Relaxed structures from a DFT study of Sb on C's site in B4C (Cm)

They can include metastable forms and reference structures, such as a clean host or a free molecule. Learned potentials proposed many of the starting structures, and made any amorphous part.

A periodic cell (B96C23Sb, charge -1), relaxed in DD-RSH-CAM:
120
Lattice="-4.8622 0 8.8409 -8.7521 -5.594 -0.0004 8.7521 -5.594 0.0004" pbc="T T T"
B -4.344 -8.402 0.014
B 0.921 -9.736 0.439
B 0.922 -1.445 0.448
B -3.48 -6.951 0.55
B 0.863 -7.025 0.519
B 5.272 -6.954 0.525
B -3.477 -4.251 0.538
B 0.854 -4.173 0.526
B 5.265 -4.239 0.536
B -0.522 -10.254 1.318
B -6.31 -6.501 1.263
B -6.308 -4.683 1.256
B -1.975 -1.903 1.342
B -0.526 -0.929 1.321
B -1.983 -9.291 1.354
B -4.919 -7.494 1.412
B -1.995 -7.496 1.352
B 3.818 -7.477 1.418
B -0.583 -6.504 1.44
B 2.374 -6.499 1.353
B -0.58 -4.69 1.442
B 2.373 -4.701 1.352
B -4.912 -3.687 1.406
B -1.987 -3.7 1.362
B 3.81 -3.709 1.437
B 1.029 -9.735 2.153
B 1.033 -1.449 2.165
B -3.44 -6.969 2.281
B 0.928 -7.025 2.283
B 5.328 -6.962 2.271
B -3.428 -4.208 2.28
B 0.934 -4.171 2.28
B 5.321 -4.221 2.277
B -8.542 -5.601 2.542
B -6.83 -5.589 2.671
B -2.577 -8.37 2.789
B 1.814 -5.598 2.802
B -2.552 -2.79 2.803
B -4.371 -8.396 2.903
B 0.016 -5.593 2.915
B -4.355 -2.785 2.895
C 1.019 -8.433 3.1
C -3.307 -5.586 3.107
C 5.397 -5.593 3.067
C 1.046 -2.766 3.086
B -0.342 -8.39 3.612
B -4.647 -5.599 3.593
B -0.3 -2.76 3.593
B 4.101 -5.604 3.655
C -1.699 -8.291 4.1
C -6.003 -5.594 4.065
C 2.737 -5.595 4.105
C -1.633 -2.807 4.12
C -5.112 -8.389 4.394
B 1.919 -8.402 4.429
B -2.444 -5.57 4.433
C -0.708 -5.583 4.409
Sb -9.154 -5.379 4.412
C -5.095 -2.787 4.38
B 1.907 -2.796 4.432
B 6.115 -5.568 4.481
B 2.792 -6.96 4.945
B -5.91 -4.222 4.949
B -1.855 -9.589 5.011
B -5.969 -6.958 4.953
B -1.584 -6.975 4.954
B -1.557 -4.165 4.96
B 2.782 -4.235 4.95
B -1.674 -1.49 5.034
B -4.487 -9.282 5.772
B -4.451 -7.484 5.753
B -0.065 -6.499 5.778
B -0.057 -4.705 5.778
B -4.398 -3.675 5.754
B -4.45 -1.893 5.753
B -3.135 -10.289 5.875
B -7.371 -7.56 5.942
B 1.368 -7.489 5.866
B -3.02 -6.483 5.87
B -2.994 -4.669 5.865
B 1.368 -3.727 5.874
B -3.092 -0.888 5.874
B -7.281 -3.675 5.953
B -8.771 -6.658 6.083
B -8.322 -4.914 6.347
B -1.493 -7.012 6.703
B 2.889 -6.969 6.689
B -5.856 -6.945 6.707
B -10.136 -4.166 6.666
B -5.755 -4.219 6.701
B -1.482 -4.18 6.71
B 2.874 -4.216 6.696
B -1.54 -1.448 6.766
B -4.989 -8.377 7.206
B -0.617 -5.598 7.227
B -4.946 -2.788 7.197
B -11.208 -5.578 7.319
B -2.42 -5.596 7.345
B -6.759 -8.406 7.361
B -9.483 -5.632 7.407
B -6.717 -2.779 7.355
C -1.31 -8.387 7.515
C -5.78 -5.575 7.518
C 3.032 -5.594 7.484
B -7.296 -5.497 7.586
C -1.34 -2.84 7.56
B -2.661 -8.405 7.956
B 1.691 -5.592 7.976
B -2.679 -2.831 8.007
C -4.007 -8.364 8.458
C 0.355 -5.594 8.501
C -4.022 -2.82 8.483
C -8.431 -5.619 8.6
C -7.49 -8.389 8.838
C -11.869 -5.588 8.765
B -4.934 -5.603 8.836
C -3.157 -5.596 8.827
B 3.922 -5.593 8.769
B -9.199 -2.796 8.834
C -7.471 -2.807 8.83

A periodic cell (B96C23Sb, atomic moments summing to 0.7 μB), relaxed in r2SCAN:
120
Lattice="-4.8622 0 8.8409 -8.7521 -5.594 -0.0004 8.7521 -5.594 0.0004" pbc="T T T"
B -4.339 -8.401 0.004
B -4.342 -2.787 0.014
B 0.927 -9.739 0.438
B 0.929 -1.456 0.426
B 0.854 -7.017 0.525
B 5.268 -6.947 0.538
B -3.471 -4.231 0.547
B 0.858 -4.166 0.522
B 5.274 -4.239 0.532
B -3.48 -6.949 0.552
B -0.522 -10.251 1.297
B -1.971 -9.293 1.348
B -6.299 -6.511 1.254
B -6.299 -4.689 1.255
B -1.974 -1.901 1.346
B -0.518 -0.936 1.298
B -4.91 -7.499 1.41
B -1.984 -7.494 1.366
B 3.814 -7.474 1.433
B -0.584 -6.495 1.445
B 2.374 -6.493 1.356
B -0.583 -4.682 1.437
B 2.376 -4.693 1.353
B -4.914 -3.689 1.415
B -1.988 -3.698 1.358
B 3.82 -3.707 1.433
B 1.041 -1.456 2.138
B 1.041 -9.733 2.152
B -3.428 -6.979 2.289
B 0.931 -7.016 2.278
B 5.327 -6.968 2.282
B -3.432 -4.218 2.282
B 0.927 -4.164 2.281
B 5.332 -4.222 2.279
B -8.525 -5.588 2.49
B -6.821 -5.597 2.66
B -2.549 -8.394 2.807
B 1.805 -5.589 2.801
B -2.564 -2.81 2.791
B -4.352 -8.4 2.901
B 0.013 -5.593 2.915
B -4.362 -2.795 2.903
C 1.046 -8.424 3.082
C -3.311 -5.599 3.111
C 5.394 -5.596 3.088
C 1.029 -2.751 3.096
B -0.297 -8.395 3.584
B -4.65 -5.589 3.595
B 4.065 -5.588 3.589
B -0.323 -2.828 3.593
C -1.628 -8.367 4.123
C -6.007 -5.595 4.063
C 2.733 -5.591 4.103
C -1.67 -2.881 4.107
Sb -9.171 -5.763 4.342
C -5.093 -8.395 4.385
B 1.91 -8.397 4.427
B -2.446 -5.612 4.435
C -0.705 -5.6 4.412
C -5.103 -2.798 4.392
B 1.916 -2.783 4.432
B 6.12 -5.612 4.494
B -5.92 -6.962 4.95
B 2.791 -6.958 4.947
B -5.965 -4.233 4.947
B 2.795 -4.225 4.945
B -1.675 -9.667 5.048
B -1.555 -7.014 4.963
B -1.577 -4.208 4.961
B -1.864 -1.6 5.014
B -4.45 -9.294 5.767
B -4.401 -7.509 5.754
B -0.053 -6.487 5.784
B -0.058 -4.692 5.784
B -4.447 -3.713 5.758
B -4.472 -1.915 5.78
B -3.073 -10.277 5.892
B 1.368 -7.464 5.866
B -2.996 -6.51 5.87
B -3.017 -4.697 5.868
B 1.368 -3.694 5.872
B -7.371 -3.638 5.936
B -3.106 -0.902 5.913
B -7.29 -7.502 5.964
B -8.777 -4.545 6.066
B -8.479 -6.372 6.28
B -10.19 -7.021 6.702
B -5.772 -6.971 6.701
B -1.482 -7.004 6.711
B 2.875 -6.974 6.692
B -5.863 -4.239 6.7
B -1.491 -4.175 6.71
B 2.887 -4.219 6.688
B -1.543 -9.729 6.771
B -4.955 -8.396 7.201
B -0.614 -5.587 7.231
B -4.992 -2.814 7.206
B -11.195 -5.602 7.33
B -2.419 -5.592 7.343
B -6.722 -8.414 7.358
B -9.458 -5.548 7.397
B -6.76 -2.784 7.354
C -5.793 -5.612 7.516
C 3.028 -5.596 7.476
C -1.325 -2.805 7.534
C -1.346 -8.346 7.565
B -7.272 -5.705 7.669
B -2.683 -8.339 8.014
B 1.691 -5.595 7.978
B -2.672 -2.818 7.977
C -4.024 -8.362 8.48
C 0.359 -5.593 8.505
C -4.017 -2.831 8.459
C -8.427 -5.581 8.602
C -7.472 -8.386 8.835
C -11.862 -5.595 8.763
B -4.934 -5.592 8.838
C -3.156 -5.591 8.826
B 3.925 -5.599 8.753
C -7.486 -2.798 8.833
